Relaxed structures from a DFT study of S on N's site at the I1 stacking fault on (0001) in InN (P63mc)

They can include metastable forms and reference structures, such as a clean host or a free molecule. Learned potentials proposed many of the starting structures, and made any amorphous part.

A guest at one site (In108N107S, charge +1), relaxed in r2SCAN:
216
Lattice="10.6427 -6.1446 0 0 12.2892 0 -1.7738 1.0241 25.7689" pbc="T T T"
N 5.321 -3.073 2.133
N 8.81 -3.074 2.148
N 3.578 -0.051 2.149
S 1.774 3.072 2.124
N 5.38 3.071 2.149
N 8.869 3.072 2.133
N -0.029 6.196 2.148
N 3.576 6.196 2.149
N -0.031 12.238 2.148
N 7.108 -0.008 2.155
N 7.081 6.137 2.155
N 1.774 9.232 2.155
In 5.359 -1.06 2.855
In 1.774 -1.015 2.861
In 8.877 -1.029 2.861
In 7.145 2.033 2.855
In 5.313 5.116 2.861
In 8.83 5.085 2.855
In -0.012 8.244 2.855
In 3.559 8.244 2.855
In 7.045 8.177 2.855
In 10.384 -4.246 2.96
In 3.806 1.899 2.96
In 1.773 5.419 2.96
N 1.774 -1.021 5.027
N 5.324 -1.027 5.023
N 8.871 -1.026 5.027
N 7.099 2.047 5.023
N 5.319 5.119 5.027
N 8.866 5.118 5.023
N -0.001 8.197 5.023
N 3.549 8.197 5.023
N 7.091 8.192 5.023
N -0.027 2.033 5.075
N 3.574 2.033 5.075
N 1.774 5.151 5.075
In 5.321 -3.072 5.736
In 7.094 0.001 5.728
In 1.774 3.072 5.699
In 8.869 3.072 5.736
In 7.096 6.145 5.728
In 1.774 9.215 5.728
In 8.844 -3.061 5.758
In 3.55 -0.027 5.758
In 5.346 3.084 5.758
In -0.023 6.16 5.758
In 3.57 6.16 5.758
In -0.003 12.262 5.758
N 5.321 -3.072 7.897
N 8.863 -3.069 7.911
N 3.547 -0.006 7.911
N 7.095 0 7.891
N 1.773 3.072 7.866
N 5.327 3.075 7.911
N 8.869 3.072 7.897
N -0.006 6.148 7.911
N 3.552 6.148 7.911
N 7.096 6.145 7.891
N 1.774 9.216 7.891
N 0 12.283 7.911
In 5.327 -1.026 8.6
In 8.863 -1.021 8.605
In 7.099 2.044 8.6
In 0.003 2.05 8.586
In 3.544 2.05 8.585
In 1.774 5.117 8.586
In 5.327 5.124 8.604
In 8.864 5.119 8.6
In 0.001 8.198 8.6
In 3.546 8.198 8.6
In 7.091 8.189 8.6
In 1.773 11.259 8.604
N 0.002 2.049 10.749
N 3.545 2.05 10.749
N 1.774 5.119 10.749
N 5.323 -1.024 10.76
N 8.868 -1.023 10.764
N 7.096 2.046 10.76
N 5.322 5.122 10.763
N 8.867 5.12 10.76
N 0.001 8.194 10.76
N 3.547 8.194 10.76
N 7.095 8.192 10.76
N 1.773 11.264 10.763
In 3.547 0.002 11.45
In 5.319 3.071 11.45
In 5.322 -3.072 11.456
In 8.871 -3.074 11.452
In -0.001 0.002 11.452
In 7.095 0 11.461
In 1.773 3.073 11.452
In 8.869 3.072 11.456
In 0.002 6.144 11.452
In 3.545 6.144 11.452
In 7.096 6.145 11.459
In 1.774 9.216 11.459
N 5.322 -3.071 13.625
N 8.87 -3.073 13.623
N -0.001 0.002 13.623
N 3.547 0.001 13.621
N 7.096 -0.001 13.63
N 1.773 3.073 13.623
N 5.319 3.072 13.621
N 8.868 3.071 13.625
N 0.001 6.143 13.623
N 3.545 6.144 13.623
N 7.096 6.145 13.627
N 1.774 9.216 13.627
In 8.869 -5.119 14.321
In 7.097 -2.05 14.321
In 3.548 -2.047 14.316
In 1.774 1.025 14.319
In 5.32 1.025 14.316
In 8.871 1.023 14.321
In 0 4.096 14.321
In 3.546 4.096 14.319
In 7.093 4.095 14.316
In 1.772 7.168 14.321
In 5.32 7.168 14.316
In -0.001 10.242 14.316
N 8.867 -5.119 16.489
N 7.096 -2.05 16.489
N 3.547 -2.048 16.482
N 1.774 1.026 16.487
N 5.32 1.024 16.481
N 8.871 1.024 16.489
N 0 4.096 16.49
N 3.546 4.094 16.487
N 7.094 4.096 16.482
N 1.771 7.168 16.489
N 5.321 7.169 16.481
N -0.001 10.241 16.481
In 8.87 -3.072 17.178
In 3.549 -0.001 17.168
In 7.093 0.001 17.164
In 1.773 3.073 17.176
In 5.323 3.071 17.168
In 8.869 3.075 17.168
In 0 6.143 17.178
In 3.549 6.145 17.165
In 7.092 6.143 17.167
In 1.773 9.22 17.167
In 5.319 9.215 17.168
In 0 12.287 17.165
N 3.552 -0.003 19.337
N 7.09 0.003 19.332
N 5.326 3.069 19.337
N 8.869 3.078 19.336
N 3.552 6.147 19.333
N 7.09 6.142 19.336
N 1.773 9.222 19.336
N 5.316 9.214 19.336
N 0 12.284 19.333
N 8.869 -3.072 19.353
N 1.774 3.072 19.352
N 0 6.144 19.353
In 3.547 -2.048 20.025
In 7.085 -2.043 20.01
In 1.774 1.013 20.011
In 5.32 1.024 20.025
In 8.859 1.03 20.01
In 0 4.096 20.035
In 3.557 4.101 20.011
In 7.095 4.096 20.025
In 1.783 7.175 20.01
In 5.322 7.169 20.025
In 8.868 7.157 20.01
In 0 10.24 20.025
N 3.547 -2.048 22.198
N 7.074 -2.04 22.18
N 1.776 1.002 22.181
N 5.322 1.023 22.198
N 8.851 1.037 22.18
N 0 4.096 22.231
N 3.567 4.105 22.181
N 7.095 4.096 22.198
N 8.866 7.147 22.18
N 1.791 7.182 22.18
N 5.32 7.168 22.198
N 0 10.242 22.198
In 8.83 -3.095 22.818
In 1.812 3.05 22.818
In 0 6.189 22.817
In 3.553 -0.004 22.882
In 7.094 0 22.883
In 5.327 3.069 22.882
In 8.868 3.079 22.882
In 3.548 6.145 22.883
In 7.089 6.141 22.882
In 1.774 9.224 22.882
In 5.315 9.214 22.882
In 0 12.288 22.883
N 8.83 -3.095 24.996
N 1.812 3.05 24.997
N 0 6.189 24.996
N 0 0.009 25.062
N 3.553 0.001 25.056
N 7.102 -0.004 25.062
N 5.323 3.067 25.056
N 8.872 3.077 25.056
N 3.54 6.14 25.062
N 7.089 6.145 25.056
N 1.77 9.221 25.056
N 5.319 9.211 25.056
In 0 4.096 25.374
In 7.089 -2.052 25.74
In 3.547 -2.048 25.732
In 1.78 1.021 25.74
In 5.326 1.021 25.748
In 8.869 1.031 25.74
In 3.553 4.092 25.74
In 7.095 4.096 25.732
In 1.773 7.176 25.74
In 5.316 7.166 25.748
In 8.862 7.165 25.74
In 0 10.247 25.748

A guest at one site (In108N107S, charge +1), relaxed in r2SCAN:
216
Lattice="10.6427 -6.1446 0 0 12.2892 0 -1.7738 1.0241 25.7689" pbc="T T T"
In 0.006 0.005 -0.001
In 7.086 0.005 -0.001
In 3.546 6.135 -0.001
In 3.546 -0.299 0.098
In 1.514 3.221 0.098
In 5.578 3.221 0.098
N 8.864 -3.072 2.161
N 0.001 0.001 2.165
N 3.546 -0.031 2.213
N 7.091 0.001 2.165
N 1.746 3.087 2.212
N 5.347 3.087 2.213
N 8.872 3.073 2.161
N -0.004 6.147 2.161
N 3.546 6.141 2.165
N 7.097 6.147 2.161
N 1.771 9.212 2.161
N 5.321 9.212 2.161
In 3.546 2.048 2.837
In 5.343 -1.04 2.896
In 8.869 -1.025 2.866
In -0.026 2.036 2.896
In 7.119 2.036 2.896
In 1.77 5.147 2.896
In 5.323 5.147 2.896
In 8.867 5.119 2.866
In -0.001 8.192 2.874
In 3.546 8.193 2.866
In 7.094 8.192 2.874
In 1.75 11.249 2.896
N 7.095 -4.097 5.034
N 5.326 -1.028 5.049
N 8.869 -1.025 5.029
N -0.006 2.045 5.049
N 3.547 2.048 5.004
N 7.1 2.045 5.049
N 1.773 5.126 5.049
N 5.321 5.126 5.049
N 8.868 5.12 5.029
N 0 8.192 5.034
N 3.547 8.193 5.029
N 1.768 11.261 5.049
In 8.865 -3.069 5.738
In 3.547 0.004 5.723
In 7.1 -0.004 5.742
In 1.777 3.07 5.724
In 5.317 3.07 5.723
In 8.873 3.075 5.738
In -0.005 6.145 5.738
In 7.1 6.146 5.738
In 3.547 6.15 5.742
In 1.774 9.211 5.738
In 5.32 9.211 5.738
In -0.006 12.286 5.742
N 8.869 -3.071 7.898
N -0.001 0 7.901
N 3.548 0.002 7.887
N 7.097 -0.001 7.901
N 1.776 3.071 7.888
N 5.319 3.071 7.887
N 8.87 3.073 7.898
N -0.001 6.144 7.898
N 3.547 6.145 7.901
N 7.097 6.145 7.898
N 1.775 9.215 7.898
N 5.321 9.215 7.898
In 7.096 -4.096 8.592
In 1.776 -1.024 8.586
In 5.319 -1.024 8.586
In 8.87 -1.025 8.594
In 0.002 2.05 8.588
In 3.548 2.048 8.589
In 7.093 2.05 8.586
In 1.773 5.118 8.588
In 5.322 5.118 8.586
In 8.87 5.12 8.594
In 0 8.192 8.592
In 3.548 8.192 8.594
N 1.776 -1.024 10.75
N 7.097 -4.095 10.755
N 5.32 -1.023 10.75
N 8.87 -1.024 10.756
N 0.002 2.049 10.753
N 3.548 2.049 10.753
N 7.094 2.05 10.75
N 1.775 5.119 10.753
N 5.322 5.119 10.75
N 8.871 5.121 10.756
N 0.001 8.191 10.755
N 3.549 8.191 10.756
In 5.322 -3.071 11.443
In 8.871 -3.072 11.448
In 0.003 0.001 11.445
In 3.547 0 11.446
In 7.095 0.001 11.44
In 1.775 3.072 11.449
In 5.321 3.073 11.446
In 8.869 3.072 11.443
In 0.001 6.143 11.448
In 3.549 6.142 11.445
In 7.095 6.144 11.442
In 1.774 9.218 11.442
N 5.322 -3.071 13.615
N 8.871 -3.071 13.621
N 0.003 0 13.62
N 3.546 0 13.62
N 7.096 0 13.612
N 1.775 3.072 13.624
N 5.321 3.074 13.62
N 8.869 3.072 13.615
N 0 6.143 13.621
N 3.549 6.143 13.62
N 7.095 6.145 13.614
N 1.774 9.218 13.614
In 7.094 -2.046 14.306
In 1.774 1.025 14.316
In 5.323 1.023 14.304
In 8.867 1.025 14.306
In 0.001 4.096 14.316
In 3.548 4.096 14.316
In 7.097 4.098 14.307
In 1.775 7.171 14.304
In 5.324 7.17 14.306
In 8.868 7.167 14.304
In 0 10.239 14.306
In 3.548 10.239 14.307
N 7.09 -2.045 16.475
N 1.774 1.024 16.491
N 5.326 1.022 16.471
N 8.864 1.027 16.475
N 0 4.097 16.491
N 3.548 4.097 16.491
N 7.1 4.1 16.475
N 1.774 7.174 16.471
N 5.326 7.172 16.475
N 8.864 7.166 16.471
N 0 10.236 16.475
N 3.547 10.236 16.475
In 8.859 -3.077 17.149
In 3.557 -0.006 17.149
In 5.331 3.068 17.149
In -0.001 6.156 17.149
In 3.549 6.156 17.149
In -0.009 12.283 17.149
In 5.321 -3.072 17.164
In 7.096 0 17.164
In 1.774 3.073 17.174
In 8.869 3.073 17.164
In 7.094 6.145 17.164
In 1.774 9.218 17.164
N 5.321 -3.072 19.336
N 8.848 -3.08 19.319
N 3.565 -0.012 19.319
N 7.094 0.001 19.337
N 5.341 3.064 19.319
N 8.868 3.073 19.336
N 7.095 6.146 19.336
N -0.003 6.167 19.319
N 3.55 6.167 19.319
N 1.773 9.217 19.336
N -0.018 12.277 19.319
N 1.773 3.073 19.369
In 8.867 -5.12 20.021
In 7.088 -2.045 20.02
In 1.773 0.981 19.956
In 5.322 1.024 20.022
In 8.862 1.029 20.02
In -0.039 4.119 19.956
In 3.585 4.119 19.956
In 7.101 4.1 20.02
In 1.773 7.17 20.021
In 5.327 7.173 20.02
In -0.001 10.235 20.02
In 3.547 10.235 20.02
N 1.773 0.98 22.135
N -0.04 4.119 22.135
N 3.585 4.119 22.135
N 8.875 -5.116 22.2
N 7.092 -2.042 22.194
N 5.313 1.029 22.2
N 8.862 1.024 22.194
N 7.096 4.102 22.194
N 1.772 7.161 22.2
N 5.326 7.168 22.194
N 0.002 10.237 22.194
N 3.543 10.237 22.194
In 1.773 3.073 22.512
In 5.32 -3.072 22.87
In 8.862 -3.068 22.878
In 3.546 -0.007 22.878
In 7.089 0.003 22.886
In 5.326 3.077 22.878
In 8.868 3.073 22.87
In -0.008 6.149 22.878
In 3.553 6.149 22.878
In 7.099 6.148 22.886
In 1.773 9.212 22.886
In -0.001 12.283 22.878
N 5.32 -3.072 25.04
S 1.772 3.072 25.031
N 8.867 3.072 25.04
N 8.808 -3.071 25.055
N 3.575 -0.052 25.055
N 7.081 0.008 25.062
N 5.379 3.073 25.056
N -0.032 6.195 25.055
N 3.577 6.195 25.055
N 7.107 6.152 25.062
N 1.772 9.202 25.062
N -0.03 12.237 25.055
In 7.044 -2.033 25.762
In 8.829 1.059 25.762
In 7.143 4.112 25.762
In 5.358 7.204 25.762
In -0.013 10.19 25.762
In 3.558 10.19 25.762
